Relaxed structures from a DFT study of interstitial H in amorphous Ga-Zn oxide (Ga:Zn = 1:2)

They can include metastable forms and reference structures, such as a clean host or a free molecule. Learned potentials proposed many of the starting structures, and made any amorphous part.

A periodic cell (Ga24HO84Zn48, charge +1), relaxed in r2SCAN:
157
Lattice="12.5613 0 0 0 12.5613 0 0 0 12.5613" pbc="T T T"
Zn 10.812 8.975 0.022
O 4.695 2.665 0.096
Zn 0.405 3.973 0.051
Ga 6.938 11.021 0.285
O 5.385 11.973 0.312
O 2.27 12.115 0.421
Zn 6.349 3.606 0.541
O 6.518 9.259 0.604
O 2.943 9.406 0.638
O 7.505 1.841 0.715
O 11.417 10.873 0.717
O 0.633 7.747 0.953
Ga 8.89 6.387 1.072
O 10.451 7.312 1.052
O 9.1 4.499 1.252
Zn 4.704 8.959 1.252
O 8.311 11.633 1.318
Zn 3.281 2.629 1.404
Zn 0.729 11.593 1.559
Zn 3.927 11.891 1.57
Zn 10.829 3.731 1.688
O 12.378 4.993 1.751
Ga 10.039 11.398 1.871
Ga 11.98 6.805 1.962
O 4.566 7.239 2.014
Zn 1.777 8.862 2.092
Ga 7.953 0.868 2.244
O 6.401 4.481 2.208
Zn 6.14 6.383 2.271
O 9.946 0.665 2.358
O 0.419 0.786 2.47
O 7.975 6.842 2.571
O 3.604 0.937 2.708
O 4.428 10.361 2.703
Ga 8.098 4.209 2.838
O 2.196 3.11 3.002
O 6.539 0.013 3.12
O 1.266 10.636 3.149
Ga 11.392 1.205 3.354
Ga 1.922 1.277 3.446
O 8.009 2.437 3.421
Zn 0.51 4.174 3.385
O 10.401 10.452 3.393
O 11.399 3.046 3.497
O 12.075 7.318 3.692
Ga 5.864 10.959 3.72
Zn 3.893 7.254 3.78
O 2.176 8.115 3.85
Zn 5.018 0.88 4.083
O 9.152 4.908 4.184
O 7.053 9.68 4.2
Zn 3.005 10.305 4.242
Zn 12.174 10.969 4.203
Zn 3.131 4.174 4.335
O 4.484 5.477 4.381
Zn 8.666 6.768 4.404
Zn 8.907 10.242 4.599
O 1.425 5.146 4.723
O 11.442 0.227 4.911
Ga 1.026 6.946 4.85
O 4.596 11.629 4.944
Zn 10.314 3.667 5.065
Zn 11.295 8.424 5.141
O 1.697 0.978 5.219
Ga 7.534 2.567 5.222
O 4.593 8.521 5.225
O 6.898 6.802 5.303
O 9.37 8.402 5.403
O 5.983 1.676 5.481
Ga 6.391 8.544 5.468
Ga 5.703 5.469 5.706
O 12.264 9.956 5.827
O 8.449 11.536 5.93
Zn 9.697 0.36 5.991
O 9.172 2.279 5.98
O 6.902 4.127 6.122
O 3.413 3.405 6.177
O 12.137 6.998 6.25
O 2.71 10.224 6.344
O 2.214 7.145 6.415
Zn 12.556 0.632 6.532
Ga 2.528 1.845 6.615
Ga 3.435 8.488 6.65
O 11.246 4.111 6.731
Zn 2.831 5.264 6.836
Zn 4.286 11.588 6.832
Zn 5.145 2.52 6.935
Ga 0.979 10.284 7.089
Ga 10.979 5.881 7.161
O 9.173 6.316 7.163
Ga 8.81 8.152 7.184
O 7.069 8.841 7.196
O 4.746 5.705 7.317
O 3.858 0.874 7.44
Zn 7.342 11.227 7.438
O 10.828 0.874 7.558
Zn 7.867 4.972 7.582
O 1.06 2.002 7.695
Zn 10.229 2.681 7.867
Zn 0.764 7.092 7.949
O 0.61 11.872 7.917
Zn 0.303 3.731 8.07
O 1.536 5.187 8.271
O 4.211 8.414 8.274
O 5.615 11.457 8.28
O 1.088 8.991 8.432
O 5.646 3.144 8.635
Zn 5.987 7.764 8.608
O 8.647 3.572 8.727
Zn 10.692 12.051 8.742
O 11.626 6.381 8.817
O 9.478 8.742 8.768
O 8.708 11.552 8.835
Ga 5.11 4.858 8.936
Zn 1.365 0.644 9.174
O 6.741 5.855 9.21
Zn 4.648 0.615 9.276
O 11.483 3.31 9.387
H 9.172 4.064 9.394
Zn 2.922 8.892 9.626
Zn 7.142 2.688 9.802
Zn 12.464 9.526 9.846
Zn 10.283 7.411 9.94
Ga 9.046 10.115 10.027
Zn 5.644 10.432 9.998
Zn 2.165 5.583 10.087
O 10.89 10.79 10.126
O 2.989 1.231 10.227
O 3.857 4.7 10.242
O 6.439 8.644 10.224
Zn 8.05 0.172 10.311
O 6.26 1.04 10.329
Zn 11.426 5.006 10.3
O 3.743 10.475 10.433
O 9.561 5.667 10.477
O 2.146 7.455 10.614
O 9.301 1.531 10.75
O 0.126 0.721 10.807
Zn 11.211 1.974 10.78
Ga 7.78 5.534 10.786
Zn 3.527 2.991 11.05
O 7.438 11.013 11.043
O 11.757 8.145 11.068
O 0.935 10.43 11.198
O 0.494 5.446 11.334
O 7.349 3.859 11.396
O 9.12 8.942 11.509
Zn 12.012 11.631 11.538
Ga 0.723 7.308 11.733
Ga 7.34 8.411 11.773
Zn 1.763 1.058 11.863
Ga 2.612 10.582 11.862
Zn 5.863 1.127 12.242
Zn 8.989 2.75 12.258
O 7.571 6.627 12.285
O 11.116 3.082 12.443
O 1.976 2.886 12.477

A periodic cell (Ga24HO84Zn48, charge +1), relaxed in HSE06:
157
Lattice="12.5613 0 0 0 12.5613 0 0 0 12.5613" pbc="T T T"
Zn 0.409 3.977 0.05
Zn 10.809 8.969 0.018
O 4.702 2.667 0.102
Ga 6.943 11.017 0.295
O 5.399 11.976 0.327
O 2.268 12.112 0.415
Zn 6.357 3.603 0.538
O 6.517 9.26 0.598
O 2.944 9.419 0.65
O 7.513 1.839 0.721
O 11.408 10.882 0.717
O 0.633 7.737 0.949
Ga 8.892 6.397 1.079
O 10.454 7.314 1.061
O 9.103 4.517 1.266
Zn 4.702 8.955 1.257
O 8.316 11.636 1.319
Zn 3.283 2.629 1.407
Zn 0.734 11.598 1.563
Zn 3.926 11.888 1.568
Zn 10.829 3.749 1.684
O 12.379 4.998 1.748
Ga 10.04 11.404 1.874
Ga 11.983 6.807 1.963
O 4.568 7.234 2.013
Zn 1.775 8.852 2.092
Ga 7.954 0.866 2.248
O 6.414 4.49 2.198
Zn 6.149 6.386 2.248
O 9.945 0.665 2.366
O 0.422 0.785 2.482
O 7.974 6.876 2.56
O 3.601 0.937 2.708
O 4.434 10.363 2.708
Ga 8.098 4.201 2.835
O 2.201 3.106 3.008
O 6.552 0.002 3.127
O 1.264 10.631 3.147
Ga 11.395 1.208 3.351
Ga 1.926 1.279 3.447
O 7.998 2.437 3.422
Zn 0.514 4.166 3.371
O 10.395 10.465 3.397
O 11.397 3.046 3.492
O 12.082 7.321 3.688
Ga 5.865 10.955 3.725
Zn 3.895 7.241 3.778
O 2.179 8.103 3.847
Zn 5.03 0.866 4.081
O 9.14 4.91 4.177
O 7.048 9.683 4.219
Zn 3.006 10.299 4.239
Zn 12.171 10.968 4.207
Zn 3.117 4.176 4.352
O 4.48 5.469 4.394
Zn 8.649 6.771 4.393
Zn 8.905 10.239 4.611
O 1.415 5.148 4.708
Ga 1.028 6.941 4.842
O 11.448 0.238 4.906
O 4.605 11.625 4.947
Zn 10.306 3.669 5.057
Zn 11.298 8.42 5.146
O 1.707 0.987 5.217
Ga 7.527 2.577 5.222
O 4.594 8.51 5.23
O 6.89 6.801 5.302
O 9.373 8.4 5.411
O 5.974 1.702 5.471
Ga 6.387 8.539 5.471
Ga 5.702 5.469 5.708
O 12.273 9.952 5.826
O 8.459 11.542 5.941
Zn 9.703 0.373 5.976
O 9.165 2.284 5.97
O 6.905 4.136 6.119
O 3.398 3.41 6.19
O 12.134 6.988 6.24
O 2.712 10.215 6.343
O 2.212 7.142 6.407
Zn 12.557 0.628 6.537
Ga 2.522 1.848 6.616
Ga 3.431 8.482 6.644
O 11.238 4.118 6.727
Zn 4.275 11.596 6.832
Zn 5.131 2.527 6.931
Zn 2.841 5.275 6.858
Ga 0.985 10.282 7.086
Ga 10.973 5.883 7.155
O 9.172 6.316 7.167
Ga 8.804 8.146 7.182
O 7.065 8.823 7.194
O 4.757 5.695 7.326
O 3.856 0.885 7.436
Zn 7.341 11.238 7.44
O 10.825 0.871 7.557
Zn 7.868 4.968 7.587
O 1.058 2.009 7.691
Zn 10.236 2.685 7.865
Zn 0.757 7.095 7.932
O 0.642 11.875 7.898
Zn 0.304 3.739 8.059
O 1.536 5.197 8.279
O 4.2 8.396 8.267
O 5.609 11.459 8.282
O 1.085 8.992 8.427
O 5.657 3.147 8.628
Zn 5.982 7.766 8.613
O 8.655 3.574 8.73
Zn 10.645 12.051 8.735
O 11.622 6.384 8.804
O 9.466 8.739 8.765
O 8.691 11.54 8.849
Ga 5.119 4.853 8.944
Zn 1.357 0.653 9.17
O 6.74 5.847 9.225
Zn 4.649 0.625 9.273
O 11.49 3.314 9.383
H 9.174 4.073 9.389
Zn 2.925 8.884 9.624
Zn 7.143 2.696 9.802
Zn 10.284 7.409 9.929
Zn 12.47 9.524 9.851
Ga 9.047 10.105 10.028
Zn 5.638 10.429 10.002
Zn 2.174 5.592 10.092
O 10.885 10.784 10.112
O 2.991 1.239 10.224
O 3.859 4.694 10.238
O 6.435 8.643 10.228
Zn 8.04 0.161 10.327
O 6.264 1.046 10.332
Zn 11.429 5.013 10.286
O 3.738 10.462 10.447
O 9.56 5.665 10.461
O 2.144 7.457 10.627
O 9.315 1.505 10.745
O 0.125 0.718 10.806
Zn 11.22 1.985 10.78
Ga 7.789 5.532 10.791
Zn 3.527 2.995 11.066
O 11.758 8.138 11.065
O 7.438 11.004 11.056
O 0.931 10.428 11.204
O 0.493 5.444 11.333
O 7.368 3.858 11.398
O 9.115 8.943 11.508
Zn 12.001 11.624 11.525
Ga 0.719 7.3 11.732
Ga 7.339 8.414 11.771
Zn 1.765 1.054 11.852
Ga 2.603 10.575 11.866
Zn 5.863 1.127 12.247
Zn 8.995 2.723 12.248
O 7.588 6.633 12.279
O 11.115 3.077 12.449
O 1.977 2.879 12.483

A periodic cell (Ga24HO84Zn48, net moment 1 μB), relaxed in r2SCAN:
157
Lattice="12.5613 0 0 0 12.5613 0 0 0 12.5613" pbc="T T T"
Zn 10.805 8.965 0.036
O 4.712 2.604 0.06
Zn 0.477 3.986 0.106
Ga 6.985 10.968 0.246
O 5.412 11.909 0.256
O 2.278 12.088 0.405
Zn 6.358 3.579 0.483
O 6.554 9.198 0.516
O 2.961 9.383 0.624
O 7.49 1.757 0.657
Ga 9.052 6.173 0.654
O 11.413 10.855 0.718
O 10.459 7.308 1.049
O 0.638 7.741 0.967
O 9.151 4.294 1.123
Zn 4.739 8.966 1.199
O 8.307 11.579 1.345
Zn 3.317 2.598 1.397
Zn 3.956 11.875 1.522
Zn 0.74 11.575 1.557
Zn 10.87 3.62 1.726
O 12.364 4.987 1.805
Ga 10.041 11.393 1.876
Zn 6.266 6.376 2.022
Ga 11.971 6.799 1.974
O 4.684 7.249 1.971
O 6.368 4.441 2.146
Zn 1.791 8.855 2.083
Ga 7.947 0.888 2.229
O 8.153 6.476 2.34
O 9.935 0.651 2.38
O 0.382 0.735 2.5
O 3.577 0.911 2.67
Ga 8.124 4.33 2.74
O 4.464 10.354 2.664
O 2.175 3.094 2.983
O 6.532 0.027 3.099
O 1.287 10.619 3.15
O 8.006 2.495 3.329
Ga 11.368 1.171 3.412
Ga 1.899 1.265 3.428
Zn 0.482 4.162 3.437
O 10.431 10.458 3.398
O 11.406 3.009 3.572
Zn 3.954 7.239 3.705
O 12.101 7.33 3.708
Ga 5.887 10.964 3.691
O 2.222 8.077 3.813
Zn 4.983 0.866 4.04
O 9.182 4.872 4.183
O 7.085 9.692 4.167
Zn 3.036 10.293 4.22
Zn 12.19 10.965 4.218
Zn 3.107 4.148 4.315
Zn 8.697 6.744 4.266
O 4.42 5.471 4.368
Zn 8.94 10.259 4.607
O 1.41 5.136 4.766
Ga 1.047 6.95 4.841
O 4.598 11.607 4.914
O 11.412 0.215 4.983
Ga 7.497 2.599 5.105
Zn 10.277 3.63 5.146
O 6.876 6.789 5.077
O 1.68 0.966 5.199
Zn 11.291 8.387 5.173
O 4.603 8.519 5.195
O 9.36 8.379 5.344
O 5.944 1.706 5.398
Ga 6.412 8.522 5.403
Ga 5.689 5.498 5.64
O 12.289 9.915 5.812
O 8.473 11.547 5.931
O 9.065 2.293 5.978
Zn 9.649 0.439 6.09
O 6.835 4.122 6.071
O 3.369 3.4 6.159
O 12.095 6.954 6.294
O 2.712 10.223 6.345
O 2.178 7.178 6.406
Zn 12.481 0.692 6.589
Ga 2.512 1.827 6.59
Ga 3.445 8.48 6.621
Zn 5.138 2.59 6.837
O 11.18 4.073 6.836
Zn 2.777 5.274 6.801
Zn 4.284 11.579 6.811
O 9.126 6.297 7.096
Ga 8.82 8.132 7.147
O 7.064 8.751 7.141
Ga 0.976 10.289 7.085
Ga 10.921 5.853 7.213
O 4.71 5.689 7.257
O 3.844 0.854 7.396
Zn 7.35 11.276 7.419
Zn 7.888 4.865 7.523
O 10.765 1.014 7.658
O 1.057 2.003 7.688
O 0.569 11.877 7.91
Zn 0.695 7.093 7.963
Zn 0.274 3.723 8.078
Zn 10.114 2.797 8.21
O 4.214 8.397 8.249
O 5.632 11.462 8.236
O 1.48 5.224 8.255
O 1.057 8.989 8.426
O 5.512 3.073 8.618
Zn 5.989 7.712 8.584
O 9.554 8.781 8.698
O 8.722 11.578 8.809
Zn 10.69 12.131 8.793
O 8.582 3.777 8.915
Ga 5.075 4.835 8.885
O 11.488 6.35 8.903
O 6.682 5.821 9.147
Zn 1.395 0.637 9.157
Zn 4.691 0.763 9.198
O 11.589 3.316 9.514
H 8.695 6.823 9.522
Zn 2.917 8.877 9.589
Zn 7.145 2.711 9.688
Zn 12.428 9.531 9.831
Zn 5.64 10.451 9.946
Ga 9.032 10.121 9.997
Zn 2.137 5.583 10.08
Zn 10.212 7.413 10.07
O 6.507 8.706 10.122
O 10.878 10.807 10.131
O 3.013 1.242 10.197
O 3.825 4.701 10.201
Zn 8.106 0.206 10.311
O 6.314 1.048 10.269
Zn 11.424 4.987 10.416
O 3.743 10.444 10.414
Ga 7.963 5.351 10.57
O 2.139 7.463 10.598
O 0.194 0.66 10.8
O 9.429 1.473 10.806
Zn 11.32 1.958 10.886
Zn 3.546 3.004 11.041
O 7.512 11.033 11.023
O 11.756 8.148 11.066
O 9.752 5.685 11.21
O 0.927 10.367 11.216
O 7.347 3.802 11.362
O 0.546 5.461 11.383
O 9.13 8.867 11.437
Zn 12.028 11.605 11.546
Ga 0.734 7.328 11.741
Ga 7.332 8.293 11.682
Ga 2.614 10.551 11.842
Zn 1.812 1.054 11.85
O 7.5 6.508 12.124
Zn 5.883 1.076 12.184
Zn 8.955 2.729 12.223
O 2.031 2.877 12.475
O 11.334 2.977 12.544

A periodic cell (Ga24HO84Zn48, net moment 1 μB), relaxed in HSE06:
157
Lattice="12.5613 0 0 0 12.5613 0 0 0 12.5613" pbc="T T T"
Zn 10.804 8.968 0.033
O 4.708 2.612 0.072
Zn 0.461 3.992 0.085
Ga 6.982 10.982 0.255
O 5.417 11.922 0.275
O 2.283 12.097 0.401
Zn 6.366 3.558 0.492
O 6.554 9.221 0.546
O 2.962 9.409 0.637
O 7.491 1.762 0.656
Ga 9.03 6.213 0.713
O 11.41 10.871 0.717
O 10.47 7.302 1.044
O 0.65 7.719 0.969
O 9.14 4.34 1.131
Zn 4.734 8.966 1.212
O 8.319 11.6 1.326
Zn 3.314 2.603 1.405
Zn 3.953 11.872 1.53
Zn 0.753 11.58 1.558
Zn 10.86 3.651 1.707
O 12.364 4.991 1.79
Ga 10.043 11.402 1.873
Zn 6.256 6.382 2.007
Ga 11.978 6.799 1.976
O 4.669 7.248 1.975
O 6.377 4.459 2.134
Zn 1.796 8.841 2.084
Ga 7.947 0.884 2.221
O 9.939 0.654 2.383
O 8.137 6.526 2.364
O 0.404 0.744 2.497
O 3.586 0.913 2.679
Ga 8.114 4.322 2.74
O 4.465 10.355 2.678
O 2.191 3.091 2.993
O 6.555 0.003 3.109
O 1.286 10.612 3.145
O 7.975 2.495 3.312
Ga 11.385 1.175 3.389
Ga 1.914 1.267 3.433
Zn 0.495 4.152 3.403
O 10.421 10.458 3.388
O 11.413 3.008 3.539
Zn 3.953 7.225 3.715
O 12.103 7.326 3.704
Ga 5.888 10.95 3.701
O 2.221 8.065 3.815
Zn 5.007 0.845 4.044
O 9.169 4.865 4.172
O 7.076 9.681 4.194
Zn 3.036 10.291 4.226
Zn 12.187 10.95 4.214
Zn 3.096 4.159 4.336
Zn 8.686 6.737 4.272
O 4.425 5.466 4.398
Zn 8.938 10.233 4.608
O 1.4 5.132 4.737
Ga 1.05 6.936 4.834
O 11.447 0.212 4.948
O 4.609 11.6 4.921
Ga 7.508 2.588 5.098
Zn 10.292 3.628 5.113
O 6.877 6.778 5.095
O 1.706 0.979 5.201
Zn 11.301 8.379 5.18
O 4.603 8.504 5.206
O 5.957 1.706 5.398
O 9.369 8.362 5.362
Ga 6.403 8.504 5.416
Ga 5.703 5.486 5.656
O 12.293 9.913 5.816
O 9.099 2.262 5.902
O 8.506 11.526 5.939
Zn 9.687 0.418 6.034
O 6.838 4.104 6.076
O 3.375 3.408 6.173
O 12.104 6.94 6.28
O 2.716 10.209 6.342
O 2.188 7.159 6.397
Zn 12.516 0.671 6.572
Ga 2.527 1.833 6.598
Ga 3.439 8.472 6.621
Zn 5.155 2.621 6.821
O 11.201 4.072 6.803
Zn 2.817 5.285 6.836
Zn 4.296 11.587 6.819
O 9.14 6.271 7.112
Ga 8.805 8.091 7.144
O 7.057 8.697 7.149
Ga 0.986 10.278 7.084
Ga 10.935 5.839 7.2
O 4.752 5.671 7.29
O 3.854 0.861 7.397
Zn 7.372 11.291 7.418
Zn 7.92 4.828 7.539
O 10.793 0.967 7.616
O 1.07 2.005 7.682
Zn 0.698 7.083 7.947
O 0.609 11.87 7.895
Zn 10.15 2.75 8.139
Zn 0.285 3.725 8.072
O 4.198 8.36 8.248
O 5.655 11.43 8.215
O 1.498 5.221 8.263
O 1.063 8.978 8.419
O 5.482 3.051 8.635
Zn 5.981 7.71 8.601
O 9.494 8.749 8.718
O 8.581 3.612 8.803
O 8.723 11.564 8.829
Zn 10.672 12.104 8.766
Ga 5.093 4.818 8.919
O 11.502 6.348 8.878
Zn 1.383 0.648 9.156
Zn 4.679 0.869 9.199
O 6.709 5.786 9.197
O 11.582 3.311 9.486
H 8.454 7.276 9.508
Zn 2.933 8.859 9.604
Zn 7.153 2.704 9.68
Zn 12.465 9.523 9.847
Zn 5.628 10.459 9.937
Ga 9.042 10.124 10.018
Zn 2.138 5.592 10.085
Zn 10.245 7.407 10.055
O 10.887 10.785 10.109
O 2.998 1.281 10.202
O 3.834 4.717 10.223
O 6.429 8.678 10.175
Zn 8.094 0.192 10.324
O 6.312 1.048 10.274
Zn 11.371 4.976 10.393
O 3.734 10.438 10.422
O 2.138 7.462 10.622
Ga 7.887 5.411 10.664
O 0.186 0.668 10.799
O 9.445 1.413 10.841
Zn 11.312 1.966 10.866
O 7.49 11.015 11.026
Zn 3.527 3.03 11.074
O 9.679 5.742 11.092
O 11.77 8.157 11.081
O 0.931 10.394 11.219
O 7.358 3.802 11.361
O 0.515 5.456 11.36
O 9.116 8.905 11.47
Zn 12.011 11.607 11.528
Ga 0.724 7.306 11.746
Ga 7.325 8.334 11.704
Zn 1.805 1.057 11.844
Ga 2.612 10.558 11.846
Zn 5.871 1.082 12.183
Zn 8.965 2.717 12.208
O 7.483 6.549 12.186
O 2.017 2.878 12.493
O 11.289 3.015 12.512

A periodic cell (Ga24HO84Zn48, charge -1), relaxed in r2SCAN:
157
Lattice="12.5613 0 0 0 12.5613 0 0 0 12.5613" pbc="T T T"
O 4.713 2.629 0.04
Zn 10.793 8.975 0.042
O 11.465 2.912 0.062
Zn 0.513 4.016 0.155
Ga 6.998 11.015 0.21
O 5.404 11.927 0.231
Zn 6.352 3.624 0.423
O 2.282 12.107 0.4
O 6.599 9.254 0.54
O 7.452 1.783 0.64
O 2.996 9.414 0.59
Ga 9.169 6.132 0.67
O 11.418 10.886 0.717
O 0.706 7.713 0.983
O 10.486 7.375 1.137
O 9.175 4.219 1.171
Zn 4.77 9.001 1.167
O 8.32 11.641 1.302
Zn 3.343 2.582 1.403
Zn 0.736 11.574 1.544
Zn 3.962 11.876 1.516
Zn 10.9 3.58 1.75
Zn 6.373 6.42 1.84
O 12.365 5.008 1.862
O 4.772 7.278 1.918
Ga 10.041 11.434 1.865
Ga 12.008 6.831 2.003
O 6.367 4.483 2.08
Zn 1.838 8.879 2.051
Ga 7.921 0.91 2.21
O 9.927 0.683 2.4
O 8.231 6.423 2.363
O 0.383 0.727 2.5
O 3.589 0.915 2.676
Ga 8.099 4.327 2.74
O 4.462 10.354 2.658
O 2.16 3.084 2.982
O 6.528 0.001 3.083
O 1.293 10.607 3.13
O 7.919 2.493 3.318
Ga 11.377 1.164 3.426
Ga 1.9 1.253 3.425
O 10.424 10.465 3.367
Zn 0.493 4.17 3.485
O 11.438 3.001 3.617
Zn 4.042 7.241 3.646
O 12.164 7.382 3.733
Ga 5.889 10.94 3.692
O 2.308 8.093 3.772
Zn 4.997 0.841 4.055
O 9.118 4.809 4.241
O 7.082 9.667 4.176
Zn 3.042 10.26 4.227
Zn 12.188 10.924 4.198
Zn 3.155 4.131 4.257
O 4.457 5.451 4.279
Zn 8.689 6.696 4.313
Zn 8.951 10.217 4.584
O 1.47 5.168 4.779
Ga 1.11 6.999 4.806
O 4.601 11.582 4.918
O 11.426 0.177 4.973
Ga 7.495 2.594 5.114
O 6.872 6.769 5.125
O 1.677 0.916 5.189
Zn 10.275 3.61 5.171
Zn 11.289 8.347 5.238
O 4.62 8.491 5.204
O 9.358 8.359 5.349
O 5.964 1.653 5.427
Ga 6.427 8.509 5.438
Ga 5.653 5.486 5.624
O 12.32 9.886 5.798
O 9.074 2.236 5.927
O 8.514 11.493 5.927
Zn 9.662 0.401 6.082
O 3.359 3.337 6.078
O 6.773 4.091 6.099
O 12.051 6.905 6.325
O 2.131 7.228 6.398
O 2.724 10.207 6.357
Zn 12.494 0.68 6.568
Ga 2.52 1.783 6.572
Ga 3.459 8.46 6.628
Zn 2.65 5.238 6.701
Zn 5.148 2.659 6.783
Zn 4.313 11.558 6.827
O 11.174 4.048 6.855
O 9.104 6.29 7.077
Ga 0.985 10.275 7.091
O 4.559 5.609 7.161
Ga 8.834 8.129 7.176
O 7.076 8.747 7.17
Ga 10.881 5.818 7.263
O 3.804 0.798 7.42
Zn 7.392 11.244 7.414
O 10.79 1.006 7.636
Zn 7.81 4.931 7.58
O 1.062 2.001 7.669
O 0.557 11.865 7.908
Zn 0.648 7.094 7.959
Zn 0.247 3.7 8.109
Zn 10.109 2.763 8.206
O 1.435 5.221 8.223
O 5.681 11.415 8.202
O 4.22 8.347 8.255
O 1.04 8.981 8.435
O 5.388 3.034 8.623
Zn 6.007 7.686 8.633
O 9.59 8.826 8.678
O 8.553 3.686 8.802
Ga 4.955 4.828 8.822
O 8.761 11.627 8.801
Zn 10.755 12.116 8.767
O 6.533 5.783 9.048
O 11.444 6.32 8.952
Zn 1.4 0.642 9.146
Zn 4.678 0.941 9.182
O 11.566 3.323 9.548
Zn 2.929 8.865 9.589
Zn 7.1 2.792 9.665
H 8.562 6.703 9.651
Zn 12.424 9.51 9.854
Zn 5.643 10.466 9.92
Zn 2.079 5.592 10.049
Ga 9.062 10.148 9.97
Zn 10.162 7.401 10.072
O 10.9 10.819 10.134
O 2.985 1.28 10.207
O 3.755 4.711 10.184
O 6.449 8.699 10.183
Zn 8.118 0.254 10.282
O 6.321 1.097 10.251
O 3.733 10.457 10.378
Zn 11.388 4.979 10.501
Ga 8.011 5.515 10.62
O 2.124 7.468 10.589
O 0.191 0.671 10.782
O 9.43 1.498 10.874
Zn 11.313 1.976 10.937
O 7.516 11.063 10.986
Zn 3.507 3.039 11.057
O 11.753 8.144 11.097
O 0.926 10.375 11.227
O 7.356 3.912 11.312
O 0.558 5.459 11.406
O 9.817 5.632 11.447
O 9.14 8.904 11.429
Zn 12.032 11.623 11.544
Ga 7.357 8.325 11.705
Ga 0.733 7.327 11.75
Ga 2.622 10.583 11.815
Zn 1.783 1.08 11.857
Zn 5.87 1.096 12.156
Zn 8.906 2.789 12.218
O 7.511 6.561 12.242
O 2.049 2.885 12.508

A periodic cell (Ga24HO84Zn48, charge -1), relaxed in HSE06:
157
Lattice="12.5613 0 0 0 12.5613 0 0 0 12.5613" pbc="T T T"
O 4.712 2.628 0.044
Zn 10.794 8.972 0.047
O 11.475 2.931 0.065
Zn 0.523 4.028 0.165
Ga 7.008 11.022 0.213
O 5.416 11.928 0.239
Zn 6.349 3.609 0.427
O 2.281 12.112 0.392
O 6.612 9.265 0.542
O 7.446 1.781 0.64
O 3.009 9.439 0.593
Ga 9.178 6.139 0.679
O 11.412 10.9 0.717
O 0.716 7.704 0.987
O 10.5 7.374 1.149
O 9.179 4.227 1.173
Zn 4.78 9.004 1.168
O 8.328 11.655 1.299
Zn 3.345 2.574 1.413
Zn 0.743 11.582 1.547
Zn 3.962 11.87 1.513
Zn 10.906 3.596 1.749
Zn 6.389 6.421 1.783
O 12.372 5.017 1.873
O 4.787 7.279 1.902
Ga 10.044 11.447 1.868
Ga 12.021 6.836 2.013
Zn 1.851 8.879 2.042
O 6.377 4.496 2.065
Ga 7.919 0.912 2.21
O 9.93 0.691 2.405
O 8.24 6.43 2.357
O 0.392 0.729 2.508
O 3.588 0.913 2.678
Ga 8.097 4.332 2.731
O 4.472 10.355 2.663
O 2.168 3.078 2.995
O 1.296 10.601 3.124
O 6.543 12.549 3.09
O 7.897 2.5 3.306
Ga 11.385 1.169 3.421
Ga 1.906 1.252 3.431
O 10.421 10.474 3.361
Zn 0.504 4.164 3.483
O 11.445 3.001 3.614
Zn 4.07 7.231 3.633
O 12.188 7.386 3.74
Ga 5.894 10.933 3.696
O 2.335 8.087 3.754
Zn 5.01 0.823 4.053
O 9.105 4.805 4.234
O 7.078 9.664 4.194
Zn 3.049 10.257 4.227
Zn 12.186 10.914 4.198
Zn 3.154 4.13 4.271
O 4.463 5.442 4.277
Zn 8.675 6.692 4.306
Zn 8.955 10.199 4.589
O 1.477 5.175 4.772
Ga 1.144 7.004 4.777
O 4.609 11.575 4.918
O 11.442 0.18 4.96
Ga 7.489 2.6 5.102
O 6.865 6.766 5.123
O 1.692 0.919 5.191
Zn 10.27 3.61 5.163
O 4.624 8.476 5.212
Zn 11.3 8.331 5.258
O 5.955 1.672 5.415
O 9.365 8.347 5.362
Ga 6.426 8.501 5.446
Ga 5.65 5.486 5.622
O 12.328 9.881 5.799
O 9.072 2.227 5.887
O 8.54 11.484 5.929
Zn 9.675 0.404 6.052
O 3.345 3.336 6.084
O 6.765 4.091 6.096
O 12.027 6.887 6.337
O 2.121 7.236 6.382
O 2.727 10.197 6.358
Zn 12.501 0.672 6.568
Ga 2.521 1.78 6.578
Ga 3.457 8.456 6.625
Zn 2.64 5.248 6.703
Zn 5.146 2.691 6.766
Zn 4.32 11.567 6.829
O 11.165 4.049 6.854
O 9.094 6.28 7.098
Ga 0.992 10.269 7.089
O 4.554 5.59 7.156
Ga 8.829 8.113 7.181
O 7.074 8.713 7.171
Ga 10.865 5.809 7.278
O 3.804 0.802 7.425
Zn 7.414 11.243 7.409
O 10.792 0.993 7.622
Zn 7.799 4.922 7.597
O 1.063 2.005 7.665
Zn 0.631 7.095 7.938
O 0.572 11.86 7.899
Zn 0.24 3.702 8.105
Zn 10.119 2.753 8.198
O 1.426 5.23 8.226
O 5.698 11.366 8.173
O 4.204 8.314 8.252
O 1.036 8.977 8.431
O 5.375 3.037 8.62
Zn 6.003 7.685 8.643
O 9.567 8.817 8.686
Zn 10.736 12.098 8.745
O 8.54 3.636 8.767
Ga 4.942 4.828 8.823
O 8.761 11.622 8.812
O 11.428 6.317 8.961
Zn 1.38 0.655 9.147
O 6.515 5.773 9.055
Zn 4.652 1.024 9.188
O 11.561 3.327 9.547
Zn 2.931 8.856 9.589
Zn 7.09 2.802 9.668
H 8.519 6.701 9.655
Zn 12.437 9.503 9.865
Zn 5.63 10.46 9.901
Zn 2.076 5.609 10.047
Ga 9.068 10.145 9.974
Zn 10.159 7.406 10.079
O 10.903 10.808 10.12
O 6.317 1.099 10.245
O 2.965 1.313 10.21
O 3.745 4.715 10.181
O 6.429 8.696 10.198
Zn 8.113 0.249 10.289
O 3.724 10.454 10.378
Zn 11.383 4.984 10.504
O 2.122 7.474 10.607
Ga 7.995 5.535 10.653
O 0.181 0.675 10.787
O 9.432 1.487 10.89
Zn 11.31 1.989 10.945
O 7.532 11.055 10.995
Zn 3.491 3.064 11.087
O 11.76 8.144 11.108
O 0.926 10.383 11.232
O 7.36 3.922 11.313
O 0.557 5.462 11.409
O 9.141 8.902 11.43
O 9.807 5.651 11.452
Zn 12.021 11.617 11.53
Ga 7.359 8.342 11.705
Ga 0.731 7.32 11.758
Ga 2.618 10.588 11.812
Zn 1.774 1.087 11.853
Zn 5.863 1.094 12.15
Zn 8.896 2.785 12.217
O 7.508 6.58 12.259
O 2.05 2.884 12.529
